Relaxed structures: Fm-3m YB12(100) on Fd-3m C(110)

2 cells of YB12(100) on 6 of C(110), with [010] along [001]; the film is strained by +0.8% and −4.9% in the plane and +1.4% along its normal. The learned potential PET-MAD placed the film on the substrate, for up to three pairs of terminations. DFT then relaxed up to 6 Å on each side of the interface, with the rest of the substrate held and the rest of the film rigid, and the same atoms of each slab alone.

The interface (72 B, 132 C, 12 H and 6 Y atoms), relaxed in r2SCAN+rVV10:
222
Lattice="0 7.1176 0 -7.5494 0 0 0 0 38.4" pbc="T T F"
H -5.034 1.197 6.686
H -2.518 1.197 6.686
H -0.001 1.197 6.686
H -6.292 3.25 6.686
H -3.775 3.25 6.686
H -1.259 3.25 6.686
H -5.034 4.755 6.686
H -2.518 4.755 6.686
H -0.001 4.755 6.686
H -6.292 6.809 6.686
H -3.775 6.809 6.686
H -1.259 6.809 6.686
C -5.033 1.797 7.597
C -2.517 1.797 7.597
C 0 1.797 7.597
C -6.291 2.65 7.597
C -3.775 2.65 7.597
C -1.258 2.65 7.597
C -5.033 5.356 7.597
C -2.517 5.356 7.597
C 0 5.356 7.597
C -6.291 6.209 7.597
C -3.775 6.209 7.597
C -1.258 6.209 7.597
C -6.292 0.003 8.825
C -3.775 0.003 8.825
C -1.259 0.003 8.825
C -5.033 0.886 8.826
C -2.517 0.886 8.826
C 0 0.886 8.826
C -6.292 3.561 8.825
C -3.775 3.561 8.825
C -1.259 3.561 8.825
C -5.033 4.444 8.826
C -2.517 4.444 8.826
C 0 4.444 8.826
C -5.033 1.778 10.082
C -2.516 1.778 10.082
C 0 1.778 10.082
C -6.292 2.669 10.081
C -3.775 2.669 10.081
C -1.259 2.669 10.081
C -5.033 5.337 10.082
C -2.516 5.337 10.082
C 0 5.337 10.082
C -6.292 6.228 10.081
C -3.775 6.228 10.081
C -1.259 6.228 10.081
C -6.291 0 11.336
C -3.775 0 11.336
C -1.258 0 11.336
C -5.033 0.89 11.336
C -2.517 0.89 11.336
C 0 0.89 11.336
C -6.291 3.559 11.336
C -3.775 3.559 11.336
C -1.258 3.559 11.336
C -5.033 4.449 11.336
C -2.517 4.449 11.336
C 0 4.449 11.336
C -5.033 1.779 12.594
C -2.517 1.779 12.594
C 0 1.779 12.594
C -6.291 2.669 12.594
C -3.775 2.669 12.594
C -1.258 2.669 12.594
C -5.033 5.338 12.594
C -2.517 5.338 12.594
C 0 5.338 12.594
C -6.291 6.228 12.594
C -3.775 6.228 12.594
C -1.258 6.228 12.594
C -6.291 0 13.852
C -3.775 0 13.852
C -1.258 0 13.852
C -5.033 0.89 13.852
C -2.517 0.89 13.852
C 0 0.89 13.852
C -6.291 3.559 13.852
C -3.775 3.559 13.852
C -1.258 3.559 13.852
C -5.033 4.449 13.852
C -2.517 4.449 13.852
C 0 4.449 13.852
C -5.033 1.779 15.11
C -2.517 1.779 15.11
C 0 1.779 15.11
C -6.291 2.669 15.11
C -3.775 2.669 15.11
C -1.258 2.669 15.11
C -5.033 5.338 15.11
C -2.517 5.338 15.11
C 0 5.338 15.11
C -6.291 6.228 15.11
C -3.775 6.228 15.11
C -1.258 6.228 15.11
C -6.291 0 16.369
C -3.775 0 16.369
C -1.258 0 16.369
C -5.033 0.89 16.369
C -2.517 0.89 16.369
C 0 0.89 16.369
C -6.291 3.559 16.369
C -3.775 3.559 16.369
C -1.258 3.559 16.369
C -5.033 4.449 16.369
C -2.517 4.449 16.369
C 0 4.449 16.369
C -5.031 1.77 17.619
C -2.514 1.777 17.635
C -0.006 1.791 17.642
C -6.287 2.668 17.632
C -3.779 2.656 17.64
C -1.259 2.677 17.619
C -7.548 5.346 17.615
C -5.029 5.335 17.639
C -2.531 5.336 17.622
C -6.305 6.226 17.619
C -3.774 6.217 17.613
C -1.255 6.227 17.638
C -6.306 0.01 18.845
C -2.528 4.433 18.847
C -3.755 0.001 18.904
C -1.242 0.018 18.904
C -5.061 0.856 18.854
C -2.504 0.875 18.896
C -0.022 0.938 18.934
C -3.794 3.506 18.933
C -6.275 3.568 18.895
C -1.282 3.588 18.857
C -7.525 4.445 18.907
C -5.014 4.426 18.904
C -7.456 5.468 20.001
C -3.683 6.095 19.997
C -5.177 1.636 20.125
C -1.401 2.807 20.127
C -2.521 1.74 20.17
C -0.088 1.967 20.234
C -3.867 2.48 20.235
C -6.292 2.707 20.171
C -2.437 5.285 20.172
C -4.955 5.38 20.182
C -1.179 6.182 20.183
C -6.211 6.28 20.172
B -5.957 0.424 21.21
B -2.18 4.024 21.209
B -2.17 0.809 21.435
B -5.944 3.638 21.436
B -0.269 1.276 21.676
B -4.043 3.171 21.677
B -4.551 4.77 21.69
B -0.776 6.794 21.691
B -3.278 0.375 22.61
B -7.053 4.073 22.61
B -5.126 0.453 22.656
B -1.351 3.994 22.656
B -0.511 5.454 22.836
B -4.285 6.111 22.835
B -4.122 1.855 22.861
B -0.347 2.592 22.861
B -5.443 1.627 24.076
B -2.887 1.61 24.099
B -6.663 2.837 24.1
B -1.667 2.821 24.077
B -6.716 5.216 24.064
B -1.705 5.155 24.088
B -2.943 6.349 24.064
B -5.478 6.41 24.089
Y -0.408 0.462 24.192
Y -4.183 3.986 24.191
B -2.817 0.426 25.344
B -6.592 4.022 25.344
B -5.537 0.457 25.37
B -4.183 1.549 25.419
B -0.409 2.899 25.422
B -1.762 3.992 25.37
B -0.415 5.114 25.415
B -4.19 6.451 25.418
B -6.719 0.445 26.593
B -1.631 0.444 26.582
B -0.404 1.7 26.647
B -4.177 2.75 26.641
B -5.406 4.003 26.582
B -2.945 4.004 26.593
B -4.178 5.259 26.647
B -0.402 6.309 26.641
Y -4.183 0.444 27.899
B -1.687 1.584 27.901
B -6.697 1.7 27.875
B -2.926 2.75 27.874
B -5.457 2.863 27.902
Y -0.408 4.003 27.899
B -5.461 5.143 27.901
B -2.922 5.259 27.875
B -6.701 6.308 27.874
B -1.682 6.422 27.902
B -6.629 0.447 29.07
B -2.854 4.006 29.07
B -1.663 0.446 29.239
B -0.379 1.634 29.172
B -4.152 2.816 29.175
B -5.438 4.005 29.239
B -4.153 5.193 29.172
B -0.378 6.375 29.175
B -5.442 0.445 30.257
B -1.667 4.003 30.257
B -2.763 0.444 30.539
B -4.161 1.655 30.456
B -0.386 2.791 30.457
B -6.538 4.003 30.539
B -0.386 5.213 30.456
B -4.161 6.349 30.457
B -2.795 1.853 31.477
B -6.569 2.588 31.472
B -6.569 5.412 31.477
B -2.794 6.147 31.472
Y -0.438 0.441 31.581
Y -4.213 4 31.581
B -5.47 1.335 31.726
B -1.696 3.112 31.723
B -1.695 4.894 31.726
B -5.471 6.671 31.723

The strained slab of Fm-3m YB12(100) alone (72 B and 6 Y atoms), relaxed in r2SCAN+rVV10:
78
Lattice="0 7.1176 0 -7.5494 0 0 0 0 23.04" pbc="T T F"
B -0.493 1.264 6.535
B -4.268 3.186 6.53
B -4.268 4.823 6.535
B -0.493 6.745 6.53
B -6.626 0.445 6.559
B -1.908 0.444 6.557
B -5.682 4.003 6.557
B -2.851 4.003 6.559
B -5.218 0.447 7.374
B -3.317 0.447 7.373
B -7.092 4.005 7.373
B -1.443 4.005 7.374
B -4.265 1.851 7.587
B -0.491 2.601 7.588
B -0.491 5.41 7.587
B -4.265 6.16 7.588
B -5.532 1.617 8.834
B -3.008 1.628 8.833
B -6.783 2.825 8.834
B -1.757 2.836 8.834
B -6.783 5.187 8.834
B -1.757 5.176 8.834
B -5.532 6.395 8.834
B -3.008 6.383 8.834
Y -0.504 0.447 9.066
Y -4.278 4.006 9.066
B -5.625 0.448 10.135
B -2.905 0.447 10.12
B -6.68 4.006 10.12
B -1.851 4.006 10.135
B -4.271 1.555 10.202
B -0.497 2.898 10.204
B -0.496 5.114 10.202
B -4.271 6.457 10.204
B -6.805 0.448 11.371
B -1.717 0.447 11.36
B -0.49 1.702 11.424
B -4.263 2.752 11.419
B -5.492 4.005 11.36
B -3.031 4.007 11.371
B -4.264 5.261 11.424
B -0.488 6.311 11.419
Y -4.269 0.447 12.676
B -1.773 1.586 12.679
B -6.783 1.703 12.652
B -3.012 2.752 12.651
B -5.543 2.865 12.68
Y -0.494 4.006 12.676
B -5.547 5.145 12.679
B -3.008 5.262 12.652
B -6.787 6.311 12.651
B -1.768 6.424 12.68
B -6.715 0.449 13.848
B -2.94 4.008 13.848
B -0.465 1.637 13.95
B -4.239 5.195 13.95
B -1.749 0.448 14.017
B -4.238 2.819 13.953
B -5.524 4.007 14.017
B -0.463 6.378 13.953
B -5.528 0.447 15.034
B -1.753 4.006 15.034
B -4.247 1.657 15.234
B -0.472 2.793 15.235
B -0.472 5.216 15.234
B -4.247 6.352 15.235
B -2.849 0.447 15.317
B -6.624 4.005 15.317
B -6.655 2.591 16.249
B -2.88 6.149 16.249
B -2.881 1.856 16.254
B -6.655 5.414 16.254
Y -0.524 0.444 16.359
Y -4.299 4.003 16.359
B -5.556 1.337 16.503
B -1.782 3.115 16.501
B -1.781 4.896 16.503
B -5.557 6.673 16.501

The interface (72 B, 132 C, 12 H and 6 Y atoms), relaxed in r2SCAN+rVV10:
222
Lattice="0 7.1176 0 -7.5494 0 0 0 0 38.4" pbc="T T F"
H -5.034 1.197 6.673
H -2.518 1.197 6.673
H -0.001 1.197 6.673
H -6.292 3.25 6.674
H -3.775 3.25 6.674
H -1.259 3.25 6.674
H -5.034 4.755 6.673
H -2.518 4.755 6.673
H -0.001 4.755 6.673
H -6.292 6.809 6.674
H -3.775 6.809 6.674
H -1.259 6.809 6.674
C -5.033 1.797 7.585
C -2.517 1.797 7.585
C 0 1.797 7.585
C -6.291 2.65 7.585
C -3.775 2.65 7.585
C -1.258 2.65 7.585
C -5.033 5.356 7.585
C -2.517 5.356 7.585
C 0 5.356 7.585
C -6.291 6.209 7.585
C -3.775 6.209 7.585
C -1.258 6.209 7.585
C -6.292 0.003 8.813
C -3.775 0.003 8.813
C -1.259 0.003 8.813
C -5.033 0.886 8.814
C -2.517 0.886 8.814
C 0 0.886 8.814
C -6.292 3.561 8.813
C -3.775 3.561 8.813
C -1.259 3.561 8.813
C -5.033 4.444 8.814
C -2.517 4.444 8.814
C 0 4.444 8.814
C -5.033 1.778 10.069
C -2.516 1.778 10.069
C 0 1.778 10.069
C -6.292 2.669 10.069
C -3.775 2.669 10.069
C -1.259 2.669 10.069
C -5.033 5.337 10.069
C -2.516 5.337 10.069
C 0 5.337 10.069
C -6.292 6.228 10.069
C -3.775 6.228 10.069
C -1.259 6.228 10.069
C -6.291 0 11.324
C -3.775 0 11.324
C -1.258 0 11.324
C -5.033 0.89 11.324
C -2.517 0.89 11.324
C 0 0.89 11.324
C -6.291 3.559 11.324
C -3.775 3.559 11.324
C -1.258 3.559 11.324
C -5.033 4.449 11.324
C -2.517 4.449 11.324
C 0 4.449 11.324
C -5.033 1.779 12.582
C -2.517 1.779 12.582
C 0 1.779 12.582
C -6.291 2.669 12.582
C -3.775 2.669 12.582
C -1.258 2.669 12.582
C -5.033 5.338 12.582
C -2.517 5.338 12.582
C 0 5.338 12.582
C -6.291 6.228 12.582
C -3.775 6.228 12.582
C -1.258 6.228 12.582
C -6.291 0 13.84
C -3.775 0 13.84
C -1.258 0 13.84
C -5.033 0.89 13.84
C -2.517 0.89 13.84
C 0 0.89 13.84
C -6.291 3.559 13.84
C -3.775 3.559 13.84
C -1.258 3.559 13.84
C -5.033 4.449 13.84
C -2.517 4.449 13.84
C 0 4.449 13.84
C -5.033 1.779 15.098
C -2.517 1.779 15.098
C 0 1.779 15.098
C -6.291 2.669 15.098
C -3.775 2.669 15.098
C -1.258 2.669 15.098
C -5.033 5.338 15.098
C -2.517 5.338 15.098
C 0 5.338 15.098
C -6.291 6.228 15.098
C -3.775 6.228 15.098
C -1.258 6.228 15.098
C -6.291 0 16.357
C -3.775 0 16.357
C -1.258 0 16.357
C -5.033 0.89 16.357
C -2.517 0.89 16.357
C 0 0.89 16.357
C -6.291 3.559 16.357
C -3.775 3.559 16.357
C -1.258 3.559 16.357
C -5.033 4.449 16.357
C -2.517 4.449 16.357
C 0 4.449 16.357
C -5.034 1.786 17.596
C -2.518 1.778 17.619
C -0.004 1.78 17.631
C -6.293 2.669 17.618
C -3.775 2.664 17.596
C -1.258 2.67 17.632
C -5.03 5.339 17.629
C -2.518 5.339 17.617
C 0 5.341 17.599
C -6.292 6.228 17.617
C -3.778 6.23 17.633
C -1.258 6.222 17.596
C -6.301 0.014 18.873
C -3.783 0.008 18.906
C -1.264 0.016 18.867
C -5.047 0.875 18.868
C -2.521 0.874 18.876
C -0.006 0.892 18.909
C -6.282 3.573 18.873
C -3.77 3.575 18.867
C -1.257 3.562 18.908
C -7.541 4.428 18.868
C -2.515 4.434 18.872
C -5.027 4.451 18.908
C -5.049 1.865 19.963
C -3.763 2.584 19.963
C -7.54 5.421 19.963
C -1.274 6.144 19.964
C -2.474 1.777 20.13
C -6.334 2.676 20.131
C -2.562 5.336 20.128
C -6.253 6.232 20.129
C -0.001 1.78 20.183
C -1.263 2.678 20.183
C -5.036 5.337 20.182
C -3.775 6.237 20.18
B -2.272 1.006 21.562
B -6.541 3.445 21.563
B -2.766 4.564 21.559
B -6.045 7 21.563
B -7.173 1.109 21.664
B -1.638 3.34 21.667
B -5.413 4.668 21.665
B -3.401 6.899 21.665
Y -4.407 2.225 22.165
Y -0.633 5.783 22.164
B -2.067 2.17 22.986
B -6.747 2.278 22.984
B -2.973 5.728 22.983
B -5.842 5.836 22.986
B -0.64 1.237 23.146
B -0.624 3.21 23.148
B -4.399 4.796 23.148
B -4.417 6.77 23.144
B -5.556 2.21 24.307
B -3.257 2.239 24.309
B -7.032 5.768 24.309
B -1.782 5.797 24.306
B -0.61 0.006 24.405
B -4.385 0.883 24.404
B -4.43 3.566 24.406
B -0.655 4.442 24.405
B -5.664 1.034 25.665
B -3.139 1.038 25.665
Y -0.634 2.224 25.703
B -5.682 3.401 25.666
B -3.152 3.422 25.663
B -6.929 4.585 25.664
B -1.905 4.606 25.667
Y -4.409 5.783 25.703
B -6.911 6.969 25.664
B -1.892 6.972 25.664
B -4.405 1.099 26.977
B -5.75 2.224 26.965
B -3.061 2.225 26.954
B -4.408 3.35 26.97
B -0.631 4.658 26.977
B -6.836 5.784 26.954
B -1.975 5.783 26.965
B -0.633 6.909 26.97
B -0.631 1.021 28.195
B -6.904 2.224 28.188
B -1.907 2.225 28.182
B -0.631 3.428 28.2
B -4.406 4.58 28.195
B -5.682 5.784 28.182
B -3.13 5.783 28.188
B -4.406 6.987 28.2
Y -4.409 2.225 29.306
Y -0.634 5.784 29.306
B -6.908 1.05 29.495
B -1.908 1.053 29.495
B -6.906 3.399 29.496
B -1.91 3.394 29.496
B -5.682 4.612 29.495
B -3.133 4.609 29.495
B -5.685 6.953 29.496
B -3.131 6.958 29.496
B -4.41 0.06 30.719
B -0.633 0.829 30.72
B -0.635 3.619 30.719
B -4.408 4.388 30.72
B -7.211 2.226 30.936
B -1.601 2.224 30.937
B -5.376 5.782 30.937
B -3.437 5.785 30.936
B -4.41 1.406 31.774
B -5.834 2.224 31.81
B -2.977 2.22 31.809
B -4.404 3.045 31.77
B -0.635 4.965 31.774
B -6.752 5.779 31.809
B -2.059 5.783 31.81
B -0.629 6.603 31.77

The strained slab of Fm-3m YB12(100) alone (72 B and 6 Y atoms), relaxed in r2SCAN+rVV10:
78
Lattice="0 7.1176 0 -7.5494 0 0 0 0 23.04" pbc="T T F"
B -7.165 1.267 6.506
B -1.66 1.268 6.507
B -7.165 3.175 6.505
B -1.66 3.174 6.506
Y -4.412 2.221 6.638
Y -0.638 5.779 6.595
B -5.971 0.126 6.841
B -2.854 0.127 6.84
B -5.971 4.315 6.842
B -2.854 4.315 6.841
B -5.937 5.78 7.628
B -2.888 5.78 7.625
B -4.413 4.599 7.654
B -4.413 6.961 7.653
B -6.748 2.221 7.885
B -2.076 2.221 7.887
B -0.637 1.219 8.02
B -0.637 3.224 8.019
B -5.514 2.221 9.021
B -3.308 2.221 9.024
B -7.108 5.78 8.977
B -1.715 5.78 8.973
B -4.412 0.883 9.071
B -4.412 3.559 9.072
B -0.637 0.009 9.18
B -0.637 4.434 9.179
B -5.644 1.011 10.347
B -3.183 1.003 10.345
B -5.646 3.43 10.346
B -3.18 3.439 10.345
B -6.898 4.616 10.362
B -1.93 4.626 10.363
Y -4.414 5.78 10.413
B -6.896 6.943 10.362
B -1.932 6.933 10.362
Y -0.638 2.222 10.479
B -3.066 2.222 11.645
B -6.841 5.781 11.645
B -4.41 1.096 11.669
B -5.754 2.221 11.657
B -4.412 3.348 11.662
B -0.635 4.655 11.669
B -1.98 5.78 11.657
B -0.638 6.906 11.662
B -0.636 1.018 12.886
B -6.909 2.221 12.879
B -1.912 2.222 12.874
B -0.636 3.425 12.892
B -4.411 4.577 12.886
B -5.687 5.78 12.874
B -3.134 5.78 12.879
B -4.411 6.984 12.892
Y -4.413 2.222 13.998
Y -0.639 5.781 13.998
B -6.913 1.047 14.187
B -1.912 1.05 14.187
B -6.911 3.396 14.188
B -1.915 3.391 14.188
B -5.687 4.609 14.187
B -3.138 4.606 14.187
B -5.69 6.95 14.188
B -3.136 6.955 14.188
B -4.414 0.057 15.41
B -0.638 0.826 15.412
B -0.639 3.616 15.41
B -4.412 4.385 15.412
B -7.216 2.223 15.627
B -1.606 2.221 15.629
B -5.381 5.779 15.629
B -3.442 5.782 15.627
B -4.414 1.403 16.465
B -5.839 2.221 16.502
B -2.982 2.217 16.501
B -4.409 3.042 16.461
B -0.639 4.962 16.465
B -6.756 5.776 16.501
B -2.064 5.78 16.502
B -0.634 6.6 16.461
